Relaxed surfaces of Ti4ZnN2 (Cmcm)

Miller indices refer to the conventional cell with roughly a = 3.1 Å, b = 10.4 Å, c = 10.9 Å. A slab's termination, or an adsorbate's site, needn't be the most stable one. Unless it was free, the lattice is the bulk crystal's, which may come from another functional.

A (130) slab (16 N, 32 Ti and 8 Zn atoms), relaxed in r2SCAN:
56
Lattice="6.9377 0 0 0 10.7688 0 0 0 23.1247" pbc="T T F"
Zn 6.775 8.077 7.192
Ti 4.834 6.439 7.709
Ti 2.396 8.077 7.676
Ti 4.834 9.714 7.709
N 2.85 6.04 7.878
N 2.85 10.113 7.878
N 5.66 0.685 8.236
N 5.66 4.7 8.236
Ti 0.784 5.454 8.309
Ti 0.784 10.699 8.309
Ti 6.027 2.692 8.616
Ti 3.667 1.116 8.654
Zn 1.6 2.692 8.706
Ti 3.667 4.269 8.654
Zn 4.847 8.077 9.645
Ti 0.45 8.077 9.767
Ti 2.824 6.492 9.946
Ti 2.824 9.661 9.946
N 0.785 6.032 10.221
N 0.785 10.121 10.221
Ti 5.662 5.392 10.426
Ti 5.662 10.762 10.426
N 3.62 0.669 10.656
N 3.62 4.716 10.656
Ti 1.628 1.141 10.929
Ti 1.628 4.244 10.929
Ti 4.039 2.692 10.957
Zn 6.541 2.692 11.109
Zn 2.744 8.077 12.016
Ti 0.718 6.525 12.196
Ti 5.245 8.077 12.168
Ti 0.718 9.628 12.196
N 5.664 6.053 12.469
N 5.664 10.1 12.469
Ti 3.622 0.007 12.699
Ti 3.622 5.377 12.699
N 1.561 0.648 12.903
N 1.561 4.737 12.903
Ti 6.46 1.107 13.179
Ti 6.46 4.277 13.179
Ti 1.896 2.692 13.358
Zn 4.437 2.692 13.479
Zn 0.746 8.077 14.418
Ti 5.617 6.5 14.47
Ti 3.257 8.077 14.509
Ti 5.617 9.653 14.47
Ti 1.562 0.07 14.816
Ti 1.562 5.315 14.816
N 3.624 6.069 14.888
N 3.624 10.084 14.888
N 6.434 0.656 15.247
N 6.434 4.729 15.247
Ti 4.45 1.055 15.416
Ti 6.888 2.692 15.448
Ti 4.45 4.33 15.416
Zn 2.509 2.692 15.933

A (130) slab with H added as an adsorbate (1 H, 16 N, 32 Ti and 8 Zn atoms), relaxed in r2SCAN with the first 28 atoms held:
57
Lattice="6.9377 0 0 0 10.7688 0 0 0 23.1247" pbc="T T F"
Zn 6.775 8.077 5.942
Ti 2.396 8.077 6.426
Ti 4.834 6.439 6.459
Ti 4.834 9.714 6.459
N 2.85 6.04 6.628
N 2.85 10.113 6.628
N 5.66 0.685 6.986
N 5.66 4.7 6.986
Ti 0.784 5.454 7.059
Ti 0.784 10.699 7.059
Ti 3.667 1.116 7.404
Ti 6.027 2.692 7.366
Ti 3.667 4.269 7.404
Zn 1.6 2.692 7.456
Zn 4.847 8.077 8.395
Ti 0.45 8.077 8.517
Ti 2.824 6.492 8.696
Ti 2.824 9.661 8.696
N 0.785 6.032 8.971
N 0.785 10.121 8.971
Ti 5.662 5.392 9.176
Ti 5.662 10.762 9.176
N 3.62 0.669 9.406
N 3.62 4.716 9.406
Ti 1.628 1.141 9.679
Ti 4.039 2.692 9.707
Ti 1.628 4.244 9.679
Zn 6.541 2.692 9.859
Zn 2.748 8.076 10.766
Ti 0.721 6.528 10.949
Ti 5.247 8.076 10.931
Ti 0.72 9.625 10.948
N 5.667 6.052 11.231
N 5.667 10.1 11.23
Ti 3.624 0.014 11.456
Ti 3.623 5.37 11.455
N 1.569 0.647 11.655
N 1.569 4.737 11.655
Ti 6.475 1.105 11.919
Ti 6.475 4.279 11.919
Ti 1.915 2.692 12.089
Zn 4.455 2.693 12.198
Ti 5.606 6.484 13.236
Zn 0.734 8.076 13.185
Ti 5.606 9.67 13.237
Ti 3.253 8.076 13.264
Ti 1.578 0.08 13.57
Ti 1.579 5.304 13.57
N 3.626 6.055 13.645
N 3.625 10.098 13.645
N 6.453 0.65 13.97
N 6.454 4.735 13.969
Ti 4.459 1.104 14.184
Ti 6.863 2.692 14.203
Ti 4.46 4.279 14.187
Zn 2.453 2.692 14.626
H 5.167 2.691 15.142

A (130) slab with H added as an adsorbate (1 H, 16 N, 32 Ti and 8 Zn atoms), relaxed in r2SCAN with the first 28 atoms held:
57
Lattice="6.9377 0 0 0 10.7688 0 0 0 23.1247" pbc="T T F"
Zn 6.775 8.077 5.942
Ti 2.396 8.077 6.426
Ti 4.834 6.439 6.459
Ti 4.834 9.714 6.459
N 2.85 6.04 6.628
N 2.85 10.113 6.628
N 5.66 0.685 6.986
N 5.66 4.7 6.986
Ti 0.784 5.454 7.059
Ti 0.784 10.699 7.059
Ti 3.667 1.116 7.404
Ti 6.027 2.692 7.366
Ti 3.667 4.269 7.404
Zn 1.6 2.692 7.456
Zn 4.847 8.077 8.395
Ti 0.45 8.077 8.517
Ti 2.824 6.492 8.696
Ti 2.824 9.661 8.696
N 0.785 6.032 8.971
N 0.785 10.121 8.971
Ti 5.662 5.392 9.176
Ti 5.662 10.762 9.176
N 3.62 0.669 9.406
N 3.62 4.716 9.406
Ti 1.628 1.141 9.679
Ti 4.039 2.692 9.707
Ti 1.628 4.244 9.679
Zn 6.541 2.692 9.859
Zn 2.739 8.076 10.788
Ti 0.717 6.521 10.944
Ti 5.244 8.076 10.925
Ti 0.717 9.632 10.943
N 5.672 6.055 11.239
N 5.671 10.099 11.239
Ti 3.629 0.003 11.447
Ti 3.629 5.381 11.447
N 1.564 0.649 11.651
N 1.564 4.735 11.651
Ti 6.469 1.12 11.924
Ti 6.468 4.265 11.924
Ti 1.902 2.692 12.11
Zn 4.444 2.692 12.212
Zn 0.78 8.078 13.139
Ti 5.62 6.518 13.254
Ti 3.31 8.076 13.277
Ti 5.62 9.634 13.253
Ti 1.575 0.059 13.554
Ti 1.575 5.325 13.555
N 3.599 6.023 13.611
N 3.599 10.13 13.611
N 6.432 0.658 13.981
N 6.432 4.726 13.981
Ti 4.45 1.07 14.152
Ti 6.891 2.692 14.201
Ti 4.45 4.314 14.151
H 5.059 8.076 14.19
Zn 2.506 2.692 14.691

A (130) slab with N added as an adsorbate (17 N, 32 Ti and 8 Zn atoms), relaxed in r2SCAN with the first 28 atoms held:
57
Lattice="6.9377 0 0 0 10.7688 0 0 0 23.1247" pbc="T T F"
Zn 6.775 8.077 5.942
Ti 2.396 8.077 6.426
Ti 4.834 6.439 6.459
Ti 4.834 9.714 6.459
N 2.85 6.04 6.628
N 2.85 10.113 6.628
N 5.66 0.685 6.986
N 5.66 4.7 6.986
Ti 0.784 5.454 7.059
Ti 0.784 10.699 7.059
Ti 3.667 1.116 7.404
Ti 6.027 2.692 7.366
Ti 3.667 4.269 7.404
Zn 1.6 2.692 7.456
Zn 4.847 8.077 8.395
Ti 0.45 8.077 8.517
Ti 2.824 6.492 8.696
Ti 2.824 9.661 8.696
N 0.785 6.032 8.971
N 0.785 10.121 8.971
Ti 5.662 5.392 9.176
Ti 5.662 10.762 9.176
N 3.62 0.669 9.406
N 3.62 4.716 9.406
Ti 1.628 1.141 9.679
Ti 4.039 2.692 9.707
Ti 1.628 4.244 9.679
Zn 6.541 2.692 9.859
Zn 2.748 8.077 10.749
Ti 0.72 6.526 10.946
Ti 5.25 8.077 10.9
Ti 0.72 9.627 10.946
N 5.665 6.049 11.218
N 5.665 10.104 11.218
Ti 3.619 0.012 11.443
Ti 3.619 5.373 11.443
N 1.56 0.652 11.668
N 1.56 4.732 11.668
Ti 6.468 1.11 11.94
Ti 6.468 4.275 11.94
Ti 1.926 2.692 12.059
Zn 4.458 2.692 12.194
Ti 5.587 6.529 13.2
Zn 0.722 8.077 13.199
Ti 3.213 8.077 13.245
Ti 5.587 9.624 13.2
Ti 1.578 0.082 13.588
Ti 1.578 5.302 13.588
N 3.612 6.096 13.629
N 3.612 10.058 13.629
N 6.424 0.62 13.948
N 6.424 4.764 13.948
Ti 4.47 1.059 14.221
Ti 4.47 4.326 14.221
Ti 6.67 2.692 14.366
Zn 2.366 2.692 14.68
N 4.788 2.692 15.166

A (130) slab with N added as an adsorbate (17 N, 32 Ti and 8 Zn atoms), relaxed in r2SCAN with the first 28 atoms held:
57
Lattice="6.9377 0 0 0 10.7688 0 0 0 23.1247" pbc="T T F"
Zn 6.775 8.077 5.942
Ti 2.396 8.077 6.426
Ti 4.834 6.439 6.459
Ti 4.834 9.714 6.459
N 2.85 6.04 6.628
N 2.85 10.113 6.628
N 5.66 0.685 6.986
N 5.66 4.7 6.986
Ti 0.784 5.454 7.059
Ti 0.784 10.699 7.059
Ti 3.667 1.116 7.404
Ti 6.027 2.692 7.366
Ti 3.667 4.269 7.404
Zn 1.6 2.692 7.456
Zn 4.847 8.077 8.395
Ti 0.45 8.077 8.517
Ti 2.824 6.492 8.696
Ti 2.824 9.661 8.696
N 0.785 6.032 8.971
N 0.785 10.121 8.971
Ti 5.662 5.392 9.176
Ti 5.662 10.762 9.176
N 3.62 0.669 9.406
N 3.62 4.716 9.406
Ti 1.628 1.141 9.679
Ti 4.039 2.692 9.707
Ti 1.628 4.244 9.679
Zn 6.541 2.692 9.859
Zn 2.745 8.071 10.749
Ti 0.695 6.532 10.933
Ti 5.254 8.078 10.921
Ti 0.735 9.633 10.948
N 5.65 6.04 11.227
N 5.688 10.119 11.221
Ti 3.641 0.012 11.445
Ti 3.607 5.38 11.417
N 1.532 4.74 11.645
N 1.602 0.673 11.688
Ti 6.44 4.254 11.911
Ti 6.527 1.124 11.953
Zn 4.487 2.626 12.17
Ti 1.971 2.741 12.261
Ti 5.543 6.436 13.242
Zn 0.715 8.053 13.176
Ti 3.236 8.098 13.23
Ti 5.64 9.622 13.199
Ti 1.588 0.043 13.602
Ti 1.537 5.37 13.557
N 3.563 6.07 13.584
N 3.662 10.066 13.606
N 6.277 4.705 13.936
N 6.498 0.652 13.997
Ti 4.083 4.198 14.1
Ti 4.557 1.001 14.162
Ti 0.084 2.872 14.264
N 2.003 3.698 14.354
Zn 2.596 2.08 15.234

A (136) slab (32 N, 64 Ti and 16 Zn atoms), relaxed in r2SCAN:
112
Lattice="6.9377 0 0 -1.5643 17.4942 0 0 0 25.9048" pbc="T T F"
Ti 5.082 10.612 7.525
N 4.685 2.528 7.569
Zn 0.843 7.743 7.65
Ti 5.18 7.824 7.79
N -0.025 11.326 7.785
Ti 0.913 5.05 7.904
Zn 2.984 15.594 7.892
Ti 4.76 0.783 8.246
Ti 1.955 11.679 8.22
Ti 2.901 2.898 8.288
N 4.106 12.222 8.362
Ti 5.506 15.881 8.525
N 0.855 3.212 8.614
Ti -0.933 12.855 8.603
N 2.817 0.973 8.838
Ti 2.898 8.845 8.832
Ti 5.8 3.204 8.984
Ti 3.184 6.094 9.116
N 4.897 9.349 9.077
Zn 5.711 5.792 9.174
Zn 1.218 14.082 9.335
Ti 0.828 1.26 9.544
Ti -0.01 9.961 9.473
Ti 1.2 16.62 9.628
Ti 3.741 13.895 9.732
N 2.028 10.513 9.804
N 5.656 1.407 10.016
Ti 4.042 11.001 9.998
Ti 0.797 7.044 10.217
N -0.781 16.678 10.215
Zn 3.796 4.071 10.537
Ti 1.206 4.234 10.518
N 2.789 7.577 10.468
Ti 3.716 1.476 10.696
Ti 4.875 8.136 10.855
Ti 4.128 16.889 10.905
Ti -0.811 14.766 11.026
Zn -0.889 12.186 11.076
N -0.002 8.708 11.225
Ti 1.646 12.128 11.171
Ti 1.976 9.242 11.376
N 2.056 17.069 11.47
N 4.124 14.841 11.596
Ti 5.736 5.239 11.688
Ti 6.031 2.435 11.844
N 0.781 5.754 11.862
Zn 1.613 2.224 12.038
Ti 0.081 17.124 12.04
Ti 2.063 15.064 12.239
Ti 2.821 6.331 12.255
Zn 4.009 10.374 12.512
Ti 4.025 12.983 12.459
N 4.892 6.889 12.626
Ti -0.392 10.245 12.606
Ti -0.053 7.41 12.818
N 0.005 15.267 12.898
N 2.047 13.06 13.007
Ti 3.669 3.423 13.087
Ti 4.008 0.588 13.299
N 5.661 3.943 13.279
Zn 6.545 0.458 13.393
Ti 4.964 15.343 13.446
Ti 0.795 4.502 13.65
Ti -0.011 13.263 13.666
Zn 2.004 8.608 13.867
Ti 1.971 11.203 13.865
N 2.835 5.079 14.042
Ti 4.523 8.398 14.061
Ti 4.817 5.593 14.216
N 4.866 13.485 14.309
N -0.004 11.257 14.434
Ti 1.64 1.591 14.529
N 3.618 2.125 14.68
Ti 0.406 16.198 14.734
Zn 2.94 16.14 14.828
Ti 2.863 13.56 14.879
Ti 5.679 2.697 15.05
Ti 4.862 11.438 15
Ti -0.1 9.356 15.209
N 0.827 3.255 15.436
Ti 2.411 6.598 15.387
Zn -0.18 6.762 15.367
Ti 2.819 3.788 15.688
N 2.833 11.648 15.69
N 4.898 9.426 15.889
Ti 4.948 17.326 15.906
N 1.588 0.319 16.101
Ti 5.249 14.432 16.173
Ti 0.852 11.706 16.277
Ti 3.626 0.871 16.432
Ti 2.788 9.572 16.361
Zn 0.834 14.244 16.57
Zn 4.843 5.04 16.731
N 5.657 1.484 16.828
Ti 0.432 4.739 16.789
Ti 4.754 7.628 16.921
Ti 0.718 1.988 17.073
N 0.799 9.859 17.067
N 2.761 7.621 17.291
Ti 2.984 15.472 17.302
Ti 3.484 12.446 17.38
N 4.884 16.105 17.543
Ti 0.715 7.934 17.617
Ti 5.793 10.049 17.658
Ti 0.097 16.648 17.685
Ti 2.703 5.782 18.001
Zn -0.932 12.733 18.013
Ti 5.374 3.008 18.115
N 2.077 17 18.12
Zn 2.773 3.089 18.254
N 5.869 8.305 18.336
Ti 5.472 0.22 18.38

A (013) slab (28 N, 56 Ti and 14 Zn atoms), relaxed in r2SCAN with the first 43 atoms held:
98
Lattice="3.0806 0 0 0 32.8636 0 0 0 28.6783" pbc="T T F"
N 0 23.776 11.988
Zn 1.54 1.564 12.145
Ti 1.54 17.734 12.055
Ti 1.54 14.026 12.437
Ti 1.54 30.303 12.384
N 0 12.659 12.456
Ti 1.54 11.139 12.617
Ti 0 27.57 12.617
Ti 1.54 8.251 12.796
N 0 9.619 12.777
Ti 1.54 24.837 12.85
Zn 1.54 20.713 13.088
Ti 1.54 4.543 13.179
N 0 31.365 13.245
N 1.54 28.665 13.684
Zn 0 6.453 13.841
Ti 0 22.624 13.75
Ti 0 2.329 14.079
Ti 0 18.915 14.133
N 1.54 17.548 14.152
Ti 0 16.028 14.312
Ti 1.54 32.46 14.312
Ti 0 13.14 14.492
N 1.54 14.508 14.473
Ti 0 29.727 14.545
Zn 0 25.602 14.784
N 1.54 3.391 14.941
Ti 0 9.432 14.874
N 0 0.69 15.379
Ti 1.54 27.513 15.446
Zn 1.54 11.342 15.537
Ti 1.54 7.218 15.775
N 0 22.437 15.848
Ti 1.54 23.804 15.829
Ti 0 4.485 16.008
Ti 1.54 20.917 16.008
Ti 1.54 1.752 16.241
Ti 1.54 18.03 16.188
N 0 19.397 16.168
Zn 1.54 30.491 16.479
N 0 8.28 16.637
Ti 1.54 14.321 16.57
N 1.54 5.579 17.075
N 1.54 30.92 7.379
Ti 0 32.23 7.412
N 1.54 27.96 7.612
Ti 0 26.684 7.699
Ti 0 29.446 7.756
Ti 0 22.756 8.225
Zn 1.54 24.77 8.624
Ti 1.54 20.519 8.915
N 0 2.894 9.047
Ti 1.54 4.194 9.084
Ti 1.54 1.398 9.312
N 0 32.75 9.384
Ti 0 17.982 9.458
Ti 1.54 31.395 9.46
Zn 1.54 10.966 9.618
N 0 21.605 9.835
Ti 1.54 27.65 9.802
N 1.54 18.935 10.312
Ti 0 12.866 10.475
Zn 0 29.56 10.474
Ti 0 9.093 10.713
Ti 0 25.4 10.652
N 1.54 7.734 10.756
Ti 1.54 22.711 10.914
Ti 0 6.266 10.978
Zn 0 15.732 11.025
Ti 0 3.394 11.136
N 1.54 4.745 11.055
Ti 0 20.029 11.146
N 1.54 26.465 11.536
Ti 0 32.525 11.506
Ti 0 32.464 17.033
Zn 0 16.195 17.11
Ti 0 12.097 17.499
Ti 0 25.791 17.483
Ti 0 28.571 17.501
Ti 1.54 9.391 17.628
N 1.54 27.303 17.621
Ti 0 23.002 17.914
N 1.54 24.355 17.851
Ti 0 6.652 17.996
Ti 0 19.204 18.324
Zn 0 2.214 18.373
N 1.54 13.122 18.366
Ti 1.54 4.413 18.684
N 0 10.459 18.732
Ti 1.54 16.959 19.019
Zn 1.54 21.215 19.071
Ti 0 14.312 19.267
Ti 1.54 11.459 19.688
N 0 17.88 19.876
Zn 1.54 6.942 20.136
Ti 0 9.207 20.288
N 1.54 15.305 20.436
Ti 0 16.35 21.095

A (023) slab (16 N, 32 Ti and 8 Zn atoms), relaxed in r2SCAN with the first 23 atoms held:
56
Lattice="3.0806 0 0 1.5403 18.8939 0 0 0 26.2579" pbc="T T F"
Ti 1.54 9.927 11.17
N 3.081 11.249 11.519
N 3.081 1.95 11.622
Zn 3.081 7.914 11.692
Ti 1.54 12.756 11.774
N 1.54 4.668 11.927
Zn 3.081 17.598 11.856
N 3.081 14.263 12.029
Ti 1.54 15.585 12.379
Ti 1.54 2.74 12.738
Ti 3.081 0.366 13.009
Ti 3.081 5.435 13.249
Ti 3.081 10.505 13.489
Ti 1.54 8.13 13.76
Ti 3.081 14.179 14.119
N 1.54 15.501 14.469
N 1.54 6.202 14.571
Zn 1.54 12.166 14.641
Ti 3.081 17.008 14.724
Zn 3.081 2.956 14.806
N 3.081 8.92 14.876
N 1.54 18.515 14.979
Ti 1.54 0.943 15.328
Ti 1.54 15.907 7.649
Ti 3.081 1.956 7.715
Ti 3.081 18.518 7.788
Ti 3.081 5.844 8.257
N 1.54 7.085 8.509
Zn 1.54 13.381 8.631
Zn 1.54 3.766 8.67
N 3.081 16.621 8.711
N 3.081 0.425 8.966
Ti 3.081 8.494 9.045
N 1.54 9.969 9.07
Ti 3.081 11.28 9.387
Ti 1.54 17.451 9.805
Ti 3.081 14.985 10.066
Ti 1.54 1.207 10.299
Ti 1.54 6.243 10.55
Ti 3.081 3.869 10.783
Ti 3.081 7.006 15.725
Ti 1.54 4.631 15.944
Ti 1.54 9.679 16.175
Ti 1.54 14.732 16.481
Ti 3.081 12.362 16.663
Ti 1.54 18.495 17.118
N 1.54 0.918 17.422
Ti 3.081 2.397 17.45
N 3.081 10.511 17.513
N 1.54 13.066 17.66
Zn 3.081 16.465 17.74
Zn 1.54 7.144 17.846
N 1.54 3.804 17.985
Ti 3.081 5.047 18.233
Ti 1.54 11.307 18.634
Ti 3.081 8.988 18.767

A (112) slab (16 N, 32 Ti and 8 Zn atoms), relaxed in r2SCAN:
56
Lattice="5.3992 0 0 1.7577 12.2816 0 0 0 24.988" pbc="T T F"
Ti 1.039 1.539 7.535
Zn 6.48 11.92 7.462
N 6.249 7.997 7.632
N 5.324 2.932 8.158
Ti 1.882 9.439 8.302
Ti 4.139 11.357 8.484
Ti 1.733 6.73 8.701
Ti 3.701 1.902 8.84
Ti 4.974 4.747 8.842
Ti 4.618 8.057 8.752
N 1.884 0.878 9.264
Zn 2.519 4.374 9.329
N 2.739 8.093 9.781
N 5.464 6.56 9.912
Ti 1.936 12.163 9.937
Ti 0.847 2.523 9.976
Zn 5.644 10.201 10.184
N 4.517 1.574 10.655
Ti 3.221 9.853 10.837
Ti 1.165 7.93 11.086
Ti 2.733 0.464 11.232
Ti 3.687 6.594 11.188
Ti 0.836 5.242 11.313
Ti 3.959 3.492 11.379
N 2.736 11.674 11.82
Ti 5.302 1.078 12.426
Zn 1.677 2.96 12.373
N 4.513 5.152 12.513
N 1.892 6.634 12.475
Zn 4.727 8.827 12.615
Ti 6.502 10.708 12.562
N 3.669 0.112 13.168
Ti 2.445 8.294 13.609
Ti 5.568 6.544 13.675
Ti 2.717 5.192 13.8
Ti 3.671 11.322 13.756
Ti 5.239 3.856 13.902
Ti 3.184 1.934 14.151
N 1.888 10.212 14.333
Zn 0.76 1.586 14.804
Ti 5.558 9.263 15.012
N 0.94 5.227 15.076
Ti 6.226 11.905 15.051
N 3.665 3.694 15.207
Zn 3.886 7.413 15.659
N 4.52 10.908 15.724
Ti 1.43 7.04 16.146
Ti 2.703 9.884 16.148
Ti 1.786 3.73 16.236
Ti 4.671 5.056 16.286
Ti 2.265 0.429 16.504
Ti 4.522 2.347 16.686
N 6.479 8.855 16.83
N 5.555 3.79 17.356
Ti 5.365 10.248 17.453
Zn 7.081 12.148 17.526

A (021) slab (12 N, 24 Ti and 6 Zn atoms), relaxed in r2SCAN with the first 17 atoms held:
42
Lattice="3.0806 0 0 1.5403 11.9477 0 0 0 28.4132" pbc="T T F"
Ti 1.54 4.403 11.735
Zn 1.54 0.313 12.014
Ti 3.081 9.336 12.144
Zn 3.081 6.411 12.274
Ti 3.081 2.321 12.554
N 1.54 3.298 13.511
N 1.54 9.35 13.673
Ti 1.54 11.427 13.919
Ti 1.54 7.287 14.097
Ti 3.081 4.483 14.476
Ti 1.54 1.678 14.856
Ti 3.081 9.486 15.033
N 3.081 11.563 15.28
N 1.54 5.667 15.442
Ti 3.081 6.644 16.399
Zn 3.081 2.554 16.679
Ti 1.54 11.577 16.809
Zn 1.54 9.917 7.06
Zn 1.54 4.23 7.508
Ti 1.54 7.038 7.759
Ti 1.54 0.123 8.02
N 3.081 1.078 8.809
N 3.081 7.129 9.039
Ti 3.081 9.248 9.13
Ti 3.081 5.03 9.428
Ti 1.54 2.222 9.853
Ti 1.54 11.375 10.231
Ti 1.54 7.296 10.407
N 1.54 9.353 10.572
N 3.081 3.417 10.774
Zn 1.54 8.645 16.922
Ti 1.54 4.565 17.25
N 3.081 5.521 18.21
N 3.081 11.621 18.393
Ti 1.54 1.744 18.572
Ti 3.081 9.576 18.726
Ti 1.54 6.803 19.039
Ti 3.081 3.867 19.541
Ti 1.54 11.756 19.727
N 3.081 1.866 19.804
N 3.081 7.829 20.137
Ti 1.54 8.865 20.818

A (025) slab (24 N, 48 Ti and 12 Zn atoms), relaxed in r2SCAN with the first 37 atoms held:
84
Lattice="3.0806 0 0 1.5403 28.0258 0 0 0 28.6308" pbc="T T F"
Ti 1.54 16.812 12.104
N 1.54 25.569 12.129
N 3.081 11.722 12.198
Ti 1.54 7.302 12.27
N 3.081 8.668 12.334
Ti 1.54 10.195 12.266
Ti 1.54 13.088 12.261
Ti 1.54 3.577 12.427
N 3.081 22.847 12.403
Ti 3.081 1.313 13.193
Zn 3.081 5.444 13.204
Zn 1.54 19.723 13.315
Ti 1.54 23.854 13.327
Ti 3.081 26.597 13.26
N 1.54 2.321 14.117
Ti 3.081 21.59 14.092
N 1.54 16.499 14.186
Ti 3.081 17.865 14.25
Ti 3.081 12.079 14.259
N 1.54 13.446 14.322
Ti 3.081 14.972 14.254
Ti 3.081 8.355 14.416
N 1.54 27.624 14.391
Ti 3.081 3.348 15.248
Ti 1.54 6.09 15.181
Zn 1.54 10.222 15.193
Ti 1.54 0.606 15.316
Zn 3.081 24.501 15.304
N 3.081 7.098 16.105
Ti 1.54 26.368 16.081
Ti 1.54 16.857 16.247
Ti 1.54 19.75 16.242
N 3.081 21.277 16.175
Ti 1.54 22.643 16.238
N 3.081 18.223 16.31
N 1.54 4.376 16.379
Ti 1.54 13.132 16.404
Zn 3.081 5.457 7.279
N 3.081 2.16 8.235
Ti 1.54 3.507 8.251
Ti 1.54 7.292 8.281
Ti 3.081 25.976 8.305
N 1.54 27.245 8.293
Ti 1.54 0.702 8.525
Ti 3.081 22.048 8.581
Zn 1.54 10.113 8.971
Ti 1.54 19.779 9.138
Zn 1.54 24.021 9.128
Ti 3.081 17.212 9.53
N 3.081 20.808 10.123
N 1.54 6.956 10.249
Ti 3.081 11.949 10.224
Ti 3.081 2.559 10.305
N 1.54 3.919 10.304
Ti 3.081 5.42 10.308
Ti 3.081 8.381 10.264
N 1.54 18.115 10.435
Ti 1.54 26.836 10.464
Zn 3.081 14.855 10.931
Zn 1.54 0.69 11.236
Ti 3.081 24.553 11.178
Ti 3.081 19.155 11.337
Ti 1.54 21.849 11.265
Ti 1.54 8.204 17.135
Zn 3.081 14.97 17.061
Ti 3.081 10.892 17.161
Zn 3.081 1.18 17.367
Ti 3.081 5.408 17.352
Ti 1.54 3.16 17.937
Ti 3.081 24.502 18.012
N 1.54 11.846 18.114
N 1.54 25.988 18.246
Ti 3.081 27.258 18.222
Ti 3.081 21.697 18.269
N 1.54 23.048 18.292
N 3.081 9.105 18.36
Ti 3.081 17.89 18.451
Ti 1.54 15.609 19.015
Ti 3.081 12.915 19.132
Ti 1.54 10.088 19.211
Zn 1.54 19.847 19.318
N 3.081 16.476 19.92
N 1.54 13.88 20.34
Ti 3.081 14.88 21.054

A (045) slab (28 N, 56 Ti and 14 Zn atoms), relaxed in r2SCAN with the first 40 atoms held:
98
Lattice="3.0806 0 0 1.5403 33.6652 0 0 0 27.2817" pbc="T T F"
Ti 1.54 21.993 11.429
Ti 3.081 24.383 11.366
Ti 1.54 11.932 11.511
Ti 1.54 1.87 11.593
Ti 1.54 33.146 11.655
N 3.081 13.411 11.897
Zn 3.081 16.748 12.017
N 1.54 20.002 12.067
Ti 3.081 4.51 12.338
Ti 3.081 27.988 12.316
Ti 1.54 14.697 12.361
N 3.081 22.683 12.609
Zn 1.54 25.937 12.66
N 1.54 29.274 12.78
Ti 3.081 9.539 13.022
Ti 1.54 7.149 13.084
Ti 3.081 20.691 13.248
Ti 3.081 30.753 13.166
Ti 1.54 18.302 13.31
N 1.54 32.232 13.552
Zn 3.081 1.904 13.672
N 1.54 5.158 13.723
Ti 3.081 13.144 13.971
Ti 1.54 23.331 13.994
Ti 3.081 33.518 14.016
N 3.081 7.839 14.265
Zn 1.54 11.093 14.315
N 1.54 14.43 14.435
Ti 3.081 25.971 14.739
Ti 1.54 28.36 14.677
Ti 3.081 15.909 14.821
Ti 3.081 5.847 14.904
Ti 1.54 3.458 14.966
N 1.54 17.388 15.207
Zn 1.54 20.725 15.327
N 3.081 23.979 15.378
Ti 1.54 8.487 15.649
Ti 1.54 31.965 15.627
Ti 3.081 18.674 15.671
N 1.54 26.66 15.92
Zn 1.54 2.955 7.459
Ti 3.081 5.277 7.494
Ti 1.54 15.433 7.678
N 1.54 6.504 7.806
Ti 3.081 18.024 8.046
Ti 1.54 20.356 8.18
Ti 3.081 7.884 8.436
Zn 1.54 12.823 8.43
N 1.54 9.361 8.581
N 3.081 16.052 8.798
Ti 3.081 10.646 8.971
Ti 1.54 24.172 9.054
Ti 1.54 0.6 9.28
N 1.54 18.719 9.289
Zn 3.081 22.067 9.306
N 3.081 25.389 9.41
Ti 3.081 3.158 9.647
Ti 1.54 5.555 9.79
Ti 3.081 14.304 10.002
Ti 1.54 16.782 9.961
Ti 1.54 26.743 10.071
Zn 3.081 31.647 10.087
N 3.081 28.211 10.226
N 3.081 1.189 10.415
Ti 1.54 9.19 10.692
Ti 3.081 19.38 10.686
Ti 1.54 29.487 10.655
N 1.54 3.84 10.913
Zn 3.081 7.132 11.04
N 3.081 10.485 11.073
Zn 3.081 29.924 15.898
N 3.081 33.245 16.105
Ti 3.081 1.079 16.347
Ti 3.081 11.108 16.35
Ti 1.54 13.485 16.374
Ti 3.081 22.297 16.605
Ti 1.54 24.682 16.601
N 1.54 2.445 16.939
Zn 1.54 5.793 17.042
N 3.081 9.187 17.038
Ti 3.081 3.665 17.288
Ti 1.54 17.187 17.339
Ti 3.081 27.341 17.265
N 1.54 11.724 17.405
Zn 3.081 15.108 17.773
N 3.081 18.474 17.756
Ti 1.54 19.945 17.913
Ti 1.54 29.998 17.963
Ti 3.081 32.339 17.99
Ti 3.081 7.549 18.143
Ti 1.54 9.883 18.222
N 3.081 21.305 18.567
Zn 3.081 24.66 18.736
N 1.54 28.061 18.653
Ti 1.54 22.524 18.922
N 3.081 30.63 19.04
Ti 1.54 26.449 19.789
Ti 3.081 28.765 19.829
